Relaxed surfaces of ZnTi4N2 (P63/mmc)

Miller indices refer to the conventional cell with roughly a = 3.0 Å, c = 22.6 Å. A slab's termination, or an adsorbate's site, needn't be the most stable one. Unless it was free, the lattice is the bulk crystal's, which may come from another functional.

A (0001) slab (4 N, 8 Ti and 2 Zn atoms), relaxed in RPBE with the first 9 atoms held:
14
Lattice="3.0286 0 0 -1.5143 2.6228 0 0 0 35.6882" pbc="T T F"
N 0 1.749 10.728
Ti 1.514 0.874 11.928
Ti 0 1.749 14.406
N 1.514 0.874 15.607
Ti 0 0 16.704
Zn 0 1.749 18.984
Ti 0 0 21.264
N 1.514 0.874 22.362
Ti 0 1.749 23.563
Zn 1.514 0.874 7.424
Ti 0 0 9.623
Ti 1.514 0.874 26.06
N 0 1.749 27.247
Ti 0 0 28.338

A (0001) slab with N added as an adsorbate (13 N, 24 Ti and 6 Zn atoms), relaxed in RPBE with the first 33 atoms held:
43
Lattice="0 5.2457 0 -4.5429 2.6228 0 0 0 35.6882" pbc="T T F"
Zn -1.514 0.874 6.174
Zn -3.029 3.497 6.174
Zn 0 3.497 6.174
Ti 0 0 8.373
Ti -1.514 2.623 8.373
Ti -3.029 5.246 8.373
N -3.029 1.749 9.478
N 0 1.749 9.478
N -1.514 4.371 9.478
Ti -1.514 0.874 10.678
Ti -3.029 3.497 10.678
Ti 0 3.497 10.678
Ti -3.029 1.749 13.156
Ti 0 1.749 13.156
Ti -1.514 4.371 13.156
N -1.514 0.874 14.357
N -3.029 3.497 14.357
N 0 3.497 14.357
Ti 0 0 15.454
Ti -1.514 2.623 15.454
Ti -3.029 5.246 15.454
Zn -3.029 1.749 17.734
Zn 0 1.749 17.734
Zn -1.514 4.371 17.734
Ti 0 0 20.014
Ti -1.514 2.623 20.014
Ti -3.029 5.246 20.014
N -1.514 0.874 21.112
N -3.029 3.497 21.112
N 0 3.497 21.112
Ti -3.029 1.749 22.313
Ti 0 1.749 22.313
Ti -1.514 4.371 22.313
Ti -4.521 6.107 24.73
Ti -1.492 0.861 24.83
Ti -3.006 3.484 24.83
N -4.521 4.365 25.996
N -1.486 4.355 25.996
N -3.012 6.978 25.996
Ti -1.37 2.68 27.162
Ti -3.128 5.303 27.162
Ti -4.52 7.715 27.162
N -4.521 6.107 28.26
